Relaxed structures from a DFT study of these cases:
- Mo(CO)6 adsorbed on a full inhibitor layer of benzotriazole (bound by benzotriazole + OH* → C6H4N3* + H2O; 2.1 per nm²) on amorphous SiO2 with 4.1 OH per nm²
- the reaction Mo(CO)6 → Mo(CO)5* + CO at a full inhibitor layer of benzotriazole (bound by benzotriazole + OH* → C6H4N3* + H2O; 2.1 per nm²) on amorphous SiO2 with 4.1 OH per nm²
- the reaction [C6H4N3]* + Mo(CO)6 → [C6H4N3]Mo(CO)5* + CO at a full inhibitor layer of benzotriazole (bound by benzotriazole + OH* → C6H4N3* + H2O; 2.1 per nm²) on amorphous SiO2 with 4.1 OH per nm²
- the reaction Mo(CO)6 → Mo(CO)5* + CO at a full inhibitor layer of benzotriazole (bound by benzotriazole + OH* → C6H4N3* + H2O; 2.1 per nm²), less one molecule per cell, on amorphous SiO2 with 4.1 OH per nm²
- Mo(CO)6 adsorbed on a full inhibitor layer of benzotriazole (bound by benzotriazole + OH* → C6H4N3* + H2O; 2.1 per nm²), less one molecule per cell, on amorphous SiO2 with 4.1 OH per nm²
- the reaction [C6H4N3]* + Mo(CO)6 → [C6H4N3]Mo(CO)5* + CO at a full inhibitor layer of benzotriazole (bound by benzotriazole + OH* → C6H4N3* + H2O; 2.1 per nm²), less one molecule per cell, on amorphous SiO2 with 4.1 OH per nm²

They can include metastable forms and reference structures, such as a clean host or a free molecule. Learned potentials proposed many of the starting structures, and made any amorphous part.

A slab (C18H18MoN6O64Si29), relaxed in r2SCAN+rVV10 with the first 34 atoms held:
136
Lattice="12.0481 0 0 -0.1842 12.0409 0 0 0 27.5" pbc="T T F"
H 6.495 8.504 6
H 1.397 2.37 6.221
H 5.891 4.253 6.189
H 11.44 11.547 6.235
O 0.269 11.591 6.618
O 0.771 2.226 6.933
O 8.161 3.645 7.092
H 10.633 4.226 7.212
Si 6.606 3.958 7.436
Si 6.571 8.685 7.449
Si 0.771 0.764 7.654
O 7.192 10.182 7.743
H 2.94 4.14 7.884
Si 9.444 3.98 8.027
O 5.941 2.668 8.148
O 7.549 7.546 8.092
O 5.076 8.57 8.086
O 2.237 0.405 8.21
O 6.488 5.182 8.481
O 9.145 0.083 8.704
O 11.695 0.874 8.784
O 9.067 5.368 8.81
O 3.884 10.753 8.875
O 9.703 2.679 8.951
Si 7.654 6.183 8.968
Si 7.948 10.878 9
Si 3.326 0.06 9.347
Si 10.2 1.178 9.301
Si 4.285 9.267 9.312
O 8.806 9.659 9.647
O 2.968 8.441 9.835
O 6.863 11.426 10.101
O 5.329 9.28 10.562
O 2.308 11.819 10.685
Si 3.009 4.306 9.326
O 3.009 5.9 9.466
O 4.465 1.166 9.654
Si 5.351 2.516 9.66
O 4.375 3.75 9.985
O 1.792 3.609 10.137
O 7.318 6.446 10.527
Si 2.848 7.026 10.582
O 6.51 2.611 10.797
O 10.332 1.115 10.901
Si 9.205 9.487 11.218
O 1.405 6.796 11.291
O 11.704 3.328 11.505
O 10.677 10.034 11.521
Si 1.275 3.334 11.649
O 4.134 7.034 11.585
O 8.993 3.201 11.74
O 9.019 7.969 11.723
Si 7.102 11.477 11.716
Si 10.422 2.419 11.866
Si 4.97 8.402 11.921
Si 7.575 2.436 12.001
Si 7.679 7.09 11.955
Si 1.998 0.298 12.131
O 7.932 0.863 12.079
O 8.181 10.36 12.093
O 1.921 1.934 12.19
O 0.325 11.807 12.368
O 6.409 7.95 12.52
O 1.689 4.581 12.636
O 5.873 11.254 12.741
Si 1.173 6.132 12.76
Si 11.411 10.616 12.84
O 3.978 9.257 12.864
O 8.032 5.963 13.06
O 2.764 11.646 13.249
O 10.696 1.898 13.353
O 11.715 6.122 13.382
O 0.186 9.345 13.396
O 7.059 2.791 13.496
O 1.935 7.203 13.73
Si 3.356 10.299 13.945
O 10.372 11.313 13.902
Si 10.272 0.78 14.419
Si 1.139 8.486 14.391
Si 5.973 11.231 14.399
Si 8.563 5.838 14.569
O 4.025 2.915 14.681
Si 7.344 1.898 14.842
O 9 4.312 14.839
O 6.274 0.708 14.896
O 8.795 1.153 14.912
O 9.75 6.853 14.943
O 2.265 9.53 14.872
O 4.542 10.719 14.936
C 2.95 2.756 14.977
Si 11.34 6.484 14.95
O 7.189 10.357 14.969
H 7.127 9.402 15.137
O 0.129 7.79 15.455
N 7.17 6.251 15.609
N 11.396 1.116 15.743
H 9.436 4.067 15.665
H 11.598 4.335 15.752
N 6.738 7.492 15.826
N 6.332 5.283 16.002
O 11.702 5.277 15.951
N 0.331 0.296 16.091
H 6.791 3.748 16.071
O 7.106 2.788 16.171
N 11.366 2.31 16.362
C 5.54 7.325 16.425
C 5.276 5.931 16.522
C 4.625 8.271 16.922
H 4.83 9.331 16.883
C 1.007 0.987 17.027
H 3.875 4.384 17.148
C 4.077 5.444 17.07
C 0.367 2.246 17.207
C 3.457 7.777 17.445
C 3.18 6.385 17.506
H 2.483 11.741 17.59
C 2.171 0.651 17.739
H 2.715 8.467 17.826
C 8.89 0.736 17.944
H 2.232 6.062 17.917
O 9.507 11.96 17.861
O 5.223 11.685 18.016
C 6.1 0.553 18.114
C 0.865 3.193 18.12
H 0.369 4.144 18.264
Mo 7.422 2.092 18.355
C 8.812 3.583 18.503
C 2.648 1.592 18.618
O 9.604 4.411 18.555
C 1.999 2.842 18.809
C 5.966 3.308 19.11
H 3.538 1.38 19.197
H 2.424 3.534 19.527
O 5.181 3.919 19.684
C 7.704 1.57 20.221
O 7.862 1.272 21.323

A slab (C17H18MoN6O63Si29), relaxed in r2SCAN+rVV10 with the first 34 atoms held:
134
Lattice="12.0481 0 0 -0.1842 12.0409 0 0 0 27.5" pbc="T T F"
H 6.495 8.504 6
H 1.397 2.37 6.221
H 5.891 4.253 6.189
H 11.44 11.547 6.235
O 0.269 11.591 6.618
O 0.771 2.226 6.933
O 8.161 3.645 7.092
H 10.633 4.226 7.212
Si 6.606 3.958 7.436
Si 6.571 8.685 7.449
Si 0.771 0.764 7.654
O 7.192 10.182 7.743
H 2.94 4.14 7.884
Si 9.444 3.98 8.027
O 5.941 2.668 8.148
O 7.549 7.546 8.092
O 5.076 8.57 8.086
O 2.237 0.405 8.21
O 6.488 5.182 8.481
O 9.145 0.083 8.704
O 11.695 0.874 8.784
O 9.067 5.368 8.81
O 3.884 10.753 8.875
O 9.703 2.679 8.951
Si 7.654 6.183 8.968
Si 7.948 10.878 9
Si 3.326 0.06 9.347
Si 10.2 1.178 9.301
Si 4.285 9.267 9.312
O 8.806 9.659 9.647
O 2.968 8.441 9.835
O 6.863 11.426 10.101
O 5.329 9.28 10.562
O 2.308 11.819 10.685
Si 3.009 4.305 9.327
O 3.005 5.899 9.466
O 4.464 1.167 9.654
Si 5.351 2.516 9.659
O 4.377 3.752 9.983
O 1.797 3.605 10.145
O 7.318 6.446 10.526
Si 2.848 7.026 10.582
O 6.511 2.61 10.796
O 10.332 1.114 10.9
Si 9.207 9.488 11.217
O 1.406 6.796 11.295
O 11.707 3.325 11.508
O 10.679 10.037 11.518
O 4.136 7.032 11.582
O 8.994 3.199 11.741
Si 1.279 3.332 11.656
O 9.022 7.969 11.721
Si 7.102 11.474 11.716
Si 10.423 2.418 11.865
Si 4.972 8.4 11.92
Si 7.576 2.433 11.999
Si 7.682 7.091 11.953
Si 2.003 0.298 12.134
O 7.933 0.86 12.079
O 8.183 10.359 12.093
O 1.923 1.933 12.202
O 0.33 11.806 12.371
O 6.412 7.948 12.52
O 1.684 4.581 12.643
O 5.875 11.25 12.744
Si 1.172 6.132 12.764
Si 11.415 10.614 12.838
O 3.979 9.251 12.865
O 8.039 5.962 13.055
O 2.771 11.64 13.246
O 10.694 1.895 13.353
O 11.712 6.127 13.385
O 0.186 9.34 13.391
O 7.056 2.784 13.495
O 1.935 7.203 13.734
Si 3.358 10.295 13.945
O 10.377 11.309 13.903
Si 10.274 0.775 14.418
Si 1.139 8.486 14.39
Si 5.973 11.225 14.402
Si 8.564 5.84 14.566
Si 7.347 1.888 14.839
O 9.009 4.315 14.832
O 6.271 0.703 14.896
O 8.796 1.142 14.912
O 9.746 6.859 14.946
O 2.262 9.533 14.87
O 4.544 10.707 14.939
Si 11.336 6.491 14.953
O 7.191 10.352 14.97
H 7.119 9.401 15.157
O 0.127 7.795 15.457
N 7.159 6.239 15.595
N 11.396 1.123 15.741
H 9.407 4.059 15.673
H 11.561 4.348 15.767
N 6.715 7.471 15.838
N 6.306 5.257 15.913
H 6.787 3.744 16.036
O 11.703 5.287 15.956
N 0.355 0.322 16.066
O 7.114 2.789 16.161
N 11.35 2.311 16.368
C 5.226 5.884 16.409
C 5.493 7.281 16.381
H 3.797 4.308 16.882
C 4.004 5.371 16.875
C 4.557 8.204 16.88
H 4.761 9.265 16.894
C 1.03 1.021 16.998
C 0.366 2.264 17.198
C 3.09 6.293 17.318
C 3.371 7.685 17.335
H 2.528 11.796 17.545
C 2.2 0.695 17.707
H 2.122 5.954 17.667
H 2.613 8.358 17.718
O 9.522 12.012 17.903
C 8.894 0.776 17.976
O 5.236 11.698 18.031
C 6.102 0.575 18.125
C 0.841 3.203 18.131
H 0.324 4.139 18.296
Mo 7.412 2.128 18.355
C 8.794 3.624 18.496
O 9.586 4.454 18.541
C 2.653 1.628 18.606
C 1.98 2.861 18.818
C 5.941 3.362 19.053
H 3.544 1.422 19.186
H 2.388 3.548 19.55
O 5.145 3.997 19.582
C 7.676 1.639 20.233
O 7.825 1.359 21.34

A slab (C12H18N6O58Si29), relaxed in r2SCAN+rVV10 with the first 34 atoms held:
123
Lattice="12.0481 0 0 -0.1842 12.0409 0 0 0 27.5" pbc="T T F"
H 6.495 8.504 6
H 1.397 2.37 6.221
H 5.891 4.253 6.189
H 11.44 11.547 6.235
O 0.269 11.591 6.618
O 0.771 2.226 6.933
O 8.161 3.645 7.092
H 10.633 4.226 7.212
Si 6.606 3.958 7.436
Si 6.571 8.685 7.449
Si 0.771 0.764 7.654
O 7.192 10.182 7.743
H 2.94 4.14 7.884
Si 9.444 3.98 8.027
O 5.941 2.668 8.148
O 7.549 7.546 8.092
O 5.076 8.57 8.086
O 2.237 0.405 8.21
O 6.488 5.182 8.481
O 9.145 0.083 8.704
O 11.695 0.874 8.784
O 9.067 5.368 8.81
O 3.884 10.753 8.875
O 9.703 2.679 8.951
Si 7.654 6.183 8.968
Si 7.948 10.878 9
Si 3.326 0.06 9.347
Si 10.2 1.178 9.301
Si 4.285 9.267 9.312
O 8.806 9.659 9.647
O 2.968 8.441 9.835
O 6.863 11.426 10.101
O 5.329 9.28 10.562
O 2.308 11.819 10.685
Si 3.009 4.305 9.332
O 3.004 5.899 9.475
O 4.466 1.165 9.655
Si 5.355 2.515 9.662
O 4.379 3.75 9.985
O 1.798 3.611 10.157
O 7.31 6.447 10.523
Si 2.845 7.028 10.589
O 6.516 2.606 10.801
O 10.346 1.111 10.899
Si 9.208 9.481 11.212
O 1.409 6.801 11.312
O 11.716 3.314 11.541
O 10.686 10.024 11.489
O 4.135 7.037 11.589
O 9.013 3.194 11.743
Si 1.288 3.337 11.672
O 9.026 7.962 11.712
Si 7.11 11.474 11.716
Si 10.435 2.4 11.883
Si 7.683 7.089 11.948
Si 4.977 8.4 11.92
Si 7.597 2.423 11.992
Si 2.003 0.304 12.131
O 7.965 0.853 12.057
O 8.176 10.344 12.092
O 1.937 1.937 12.21
O 0.327 11.812 12.352
O 6.417 7.952 12.519
O 1.687 4.587 12.659
Si 1.174 6.137 12.784
Si 11.43 10.6 12.803
O 5.887 11.295 12.761
O 4 9.263 12.87
O 8.032 5.961 13.049
O 2.776 11.649 13.24
O 0.228 9.336 13.337
O 10.682 1.858 13.371
O 11.716 6.15 13.407
O 7.101 2.754 13.5
O 1.949 7.203 13.752
Si 3.364 10.307 13.937
O 10.363 11.256 13.86
Si 10.27 0.71 14.412
Si 1.153 8.5 14.375
Si 5.97 11.26 14.418
Si 8.542 5.9 14.573
O 8.795 1.06 14.922
Si 7.38 1.865 14.854
O 9.717 6.961 14.876
O 2.271 9.548 14.865
O 4.539 10.732 14.945
O 6.251 0.733 14.954
O 9.094 4.462 15.005
Si 11.299 6.559 14.956
O 7.179 10.374 14.984
H 7.089 9.423 15.168
O 0.12 7.851 15.446
H 8.582 3.859 15.59
N 7.095 6.304 15.551
N 11.422 0.954 15.734
N 0.509 0.248 15.761
N 6.228 5.311 15.786
N 6.653 7.526 15.844
H 11.145 4.549 15.917
H 6.758 3.677 16.021
O 11.635 5.378 16.003
O 7.334 2.87 16.121
C 5.139 5.921 16.28
C 5.412 7.315 16.337
N 11.387 2.056 16.49
C 1.278 0.929 16.628
H 3.688 4.33 16.604
C 3.902 5.389 16.68
H 2.974 11.876 16.71
C 4.464 8.209 16.863
H 4.666 9.269 16.929
C 2.592 0.684 17.07
C 0.543 2.059 17.089
C 2.978 6.286 17.154
C 3.264 7.673 17.26
H 1.995 5.934 17.444
H 2.496 8.328 17.652
C 3.118 1.58 17.966
C 1.099 2.96 18.015
H 4.129 1.438 18.329
C 2.378 2.699 18.437
H 0.537 3.816 18.367
H 2.851 3.367 19.147

A slab (C18H18MoN6O64Si29), relaxed in r2SCAN+rVV10 with the first 34 atoms held:
136
Lattice="12.0481 0 0 -0.1842 12.0409 0 0 0 27.5" pbc="T T F"
H 6.495 8.504 6
H 1.397 2.37 6.221
H 5.891 4.253 6.189
H 11.44 11.547 6.235
O 0.269 11.591 6.618
O 0.771 2.226 6.933
O 8.161 3.645 7.092
H 10.633 4.226 7.212
Si 6.606 3.958 7.436
Si 6.571 8.685 7.449
Si 0.771 0.764 7.654
O 7.192 10.182 7.743
H 2.94 4.14 7.884
Si 9.444 3.98 8.027
O 5.941 2.668 8.148
O 7.549 7.546 8.092
O 5.076 8.57 8.086
O 2.237 0.405 8.21
O 6.488 5.182 8.481
O 9.145 0.083 8.704
O 11.695 0.874 8.784
O 9.067 5.368 8.81
O 3.884 10.753 8.875
O 9.703 2.679 8.951
Si 7.654 6.183 8.968
Si 7.948 10.878 9
Si 3.326 0.06 9.347
Si 10.2 1.178 9.301
Si 4.285 9.267 9.312
O 8.806 9.659 9.647
O 2.968 8.441 9.835
O 6.863 11.426 10.101
O 5.329 9.28 10.562
O 2.308 11.819 10.685
Si 3.011 4.307 9.33
O 3.035 5.903 9.465
O 4.471 1.16 9.653
Si 5.355 2.511 9.663
O 4.373 3.74 9.989
O 1.786 3.638 10.155
O 7.298 6.45 10.518
Si 2.857 7.026 10.581
O 6.512 2.6 10.808
O 10.349 1.11 10.9
Si 9.19 9.475 11.218
O 1.418 6.79 11.292
O 10.664 10.024 11.503
O 11.727 3.301 11.568
O 4.134 7.044 11.595
O 9.016 3.202 11.704
Si 1.299 3.341 11.676
O 9.011 7.955 11.717
Si 7.103 11.481 11.716
Si 10.431 2.402 11.881
Si 7.667 7.081 11.948
Si 4.973 8.409 11.926
Si 7.61 2.429 11.986
Si 1.991 0.312 12.124
O 7.968 0.855 12.068
O 8.159 10.341 12.096
O 1.972 1.944 12.181
O 0.304 11.834 12.325
O 6.412 7.956 12.523
O 1.71 4.59 12.659
O 5.868 11.316 12.747
Si 1.192 6.139 12.769
Si 11.419 10.621 12.797
O 4 9.275 12.88
O 7.995 5.93 13.034
O 2.74 11.646 13.246
O 0.237 9.375 13.344
O 10.601 1.877 13.384
O 11.733 6.157 13.373
O 7.157 2.777 13.503
O 1.959 7.22 13.729
Si 3.358 10.318 13.947
O 10.375 11.283 13.884
Si 10.277 0.736 14.448
Si 1.158 8.506 14.363
Si 5.953 11.297 14.405
Si 8.516 5.902 14.558
O 9.712 6.949 14.782
O 6.249 0.778 14.916
Si 7.395 1.894 14.868
Si 11.289 6.57 14.91
O 2.267 9.553 14.878
O 4.527 10.776 14.941
O 8.818 1.085 15.02
O 9.066 4.476 15.049
O 7.174 10.437 14.976
N 0.656 1.417 15.1
H 3.413 1.991 15.105
H 7.133 9.478 15.138
O 0.117 7.849 15.418
N 7.089 6.35 15.538
H 8.503 3.896 15.616
N 11.575 1.002 15.673
N 6.701 7.589 15.828
H 10.937 4.661 15.905
N 6.219 5.385 15.866
C 2.945 1.682 16.031
H 6.717 3.726 16.024
O 11.577 5.382 15.964
C 1.57 1.386 16.081
O 7.295 2.917 16.117
O 9.51 9.295 16.111
C 5.184 6.039 16.421
C 5.495 7.427 16.414
H 3.725 4.503 16.923
C 3.967 5.558 16.935
C 9.745 10.131 16.855
N 11.688 0.678 16.977
C 4.612 8.367 16.974
H 4.85 9.421 16.995
C 3.65 1.527 17.197
H 4.719 1.707 17.21
C 0.938 0.942 17.27
C 3.104 6.499 17.441
C 3.429 7.881 17.472
H 2.144 6.185 17.832
O 7.365 0.55 17.865
H 2.711 8.568 17.903
C 8.473 0.266 17.959
C 9.32 6.518 18.045
Mo 10.116 11.476 18.328
C 3.014 1.116 18.398
C 1.673 0.823 18.464
O 10.041 7.204 18.57
C 11.704 10.294 18.831
O 0.46 9.535 19.137
H 3.616 1.025 19.294
H 1.211 0.509 19.389
C 9.074 10.308 19.524
C 10.604 0.723 19.9
O 8.459 9.614 20.206
O 10.737 1.406 20.809

A slab (C17H18MoN6O63Si29), relaxed in r2SCAN+rVV10 with the first 34 atoms held:
134
Lattice="12.0481 0 0 -0.1842 12.0409 0 0 0 27.5" pbc="T T F"
H 6.495 8.504 6
H 1.397 2.37 6.221
H 5.891 4.253 6.189
H 11.44 11.547 6.235
O 0.269 11.591 6.618
O 0.771 2.226 6.933
O 8.161 3.645 7.092
H 10.633 4.226 7.212
Si 6.606 3.958 7.436
Si 6.571 8.685 7.449
Si 0.771 0.764 7.654
O 7.192 10.182 7.743
H 2.94 4.14 7.884
Si 9.444 3.98 8.027
O 5.941 2.668 8.148
O 7.549 7.546 8.092
O 5.076 8.57 8.086
O 2.237 0.405 8.21
O 6.488 5.182 8.481
O 9.145 0.083 8.704
O 11.695 0.874 8.784
O 9.067 5.368 8.81
O 3.884 10.753 8.875
O 9.703 2.679 8.951
Si 7.654 6.183 8.968
Si 7.948 10.878 9
Si 3.326 0.06 9.347
Si 10.2 1.178 9.301
Si 4.285 9.267 9.312
O 8.806 9.659 9.647
O 2.968 8.441 9.835
O 6.863 11.426 10.101
O 5.329 9.28 10.562
O 2.308 11.819 10.685
Si 3.01 4.308 9.33
O 3.034 5.903 9.465
O 4.471 1.16 9.653
Si 5.355 2.512 9.662
O 4.373 3.74 9.989
O 1.785 3.639 10.155
O 7.299 6.449 10.519
Si 2.856 7.026 10.582
O 6.512 2.601 10.807
O 10.349 1.11 10.9
Si 9.191 9.475 11.217
O 1.417 6.79 11.292
O 10.666 10.026 11.501
O 11.727 3.301 11.568
O 4.134 7.044 11.596
O 9.016 3.202 11.702
Si 1.299 3.343 11.676
O 9.012 7.955 11.716
Si 7.104 11.48 11.715
Si 10.431 2.402 11.88
Si 7.668 7.081 11.949
Si 4.973 8.409 11.926
Si 7.61 2.429 11.984
Si 1.992 0.313 12.125
O 7.967 0.855 12.068
O 8.161 10.341 12.096
O 1.972 1.945 12.18
O 0.306 11.834 12.325
O 6.412 7.956 12.524
O 1.707 4.591 12.661
O 5.87 11.312 12.748
Si 1.191 6.142 12.771
Si 11.419 10.622 12.796
O 3.999 9.276 12.879
O 7.997 5.934 13.038
O 2.745 11.65 13.245
O 0.236 9.376 13.342
O 10.599 1.878 13.383
O 11.732 6.162 13.378
O 7.159 2.779 13.502
O 1.96 7.223 13.728
Si 3.36 10.32 13.946
O 10.374 11.283 13.882
Si 10.276 0.736 14.448
Si 1.159 8.509 14.362
Si 5.956 11.295 14.406
Si 8.519 5.909 14.561
O 9.714 6.954 14.791
O 6.247 0.778 14.912
Si 7.394 1.893 14.865
Si 11.291 6.575 14.918
O 2.267 9.558 14.875
O 4.531 10.772 14.941
O 8.817 1.087 15.021
O 7.18 10.44 14.979
N 0.659 1.399 15.093
H 3.417 1.964 15.094
O 9.066 4.486 15.062
H 7.14 9.484 15.153
O 0.121 7.855 15.421
N 7.094 6.355 15.547
H 8.493 3.894 15.607
N 11.574 1.003 15.671
N 6.209 5.39 15.841
N 6.704 7.593 15.843
H 10.954 4.662 15.917
C 2.944 1.684 16.027
H 6.706 3.725 16.009
O 11.587 5.387 15.968
C 1.568 1.393 16.079
O 7.29 2.921 16.111
O 9.528 9.299 16.157
C 5.166 6.043 16.382
C 5.485 7.429 16.402
H 3.686 4.51 16.83
C 3.936 5.563 16.864
C 9.757 10.145 16.892
N 11.679 0.714 16.984
C 4.601 8.366 16.964
H 4.848 9.417 17.011
C 3.642 1.561 17.201
H 4.712 1.739 17.214
C 0.929 0.984 17.277
C 3.071 6.5 17.371
C 3.407 7.879 17.435
H 2.101 6.187 17.738
O 7.352 0.548 17.857
H 2.688 8.564 17.869
C 8.463 0.278 17.961
Mo 10.114 11.515 18.348
C 2.999 1.187 18.41
C 1.657 0.897 18.477
C 11.72 10.364 18.866
O 0.486 9.619 19.18
H 3.596 1.121 19.311
H 1.19 0.612 19.408
C 9.088 10.354 19.563
C 10.578 0.785 19.904
O 8.488 9.662 20.261
O 10.695 1.48 20.806
